Relaxed crystal structures

Li2TiO3 (Fddd), relaxed in r2SCAN:
{"group": "Fddd", "origin": 2, "cell": {"a": 5.807, "b": 8.31, "c": 17.433}, "sites": [["Li", "16g", 0.125, 0.125, 0.0458], ["Li", "16g", 0.125, 0.125, 0.8793], ["Ti", "16g", 0.125, 0.125, 0.7092], ["O", "16e", 0.8519, 0.125, 0.125], ["O", "32h", 0.6316, 0.3606, 0.0359]]}

Li2TiO3 (P3112), relaxed in r2SCAN:
{"group": "P3_112", "cell": {"a": 5.016, "c": 7.016}, "sites": [["Ti", "3a", 0.1177, -0.1177, "1/3"], ["Li", "3a", 0.4459, -0.4459, "1/3"], ["Li", "3a", 0.7771, -0.7771, "1/3"], ["O", "3b", 0.0892, -0.0892, "5/6"], ["O", "3b", 0.4434, -0.4434, "5/6"], ["O", "3b", 0.7918, -0.7918, "5/6"]]}
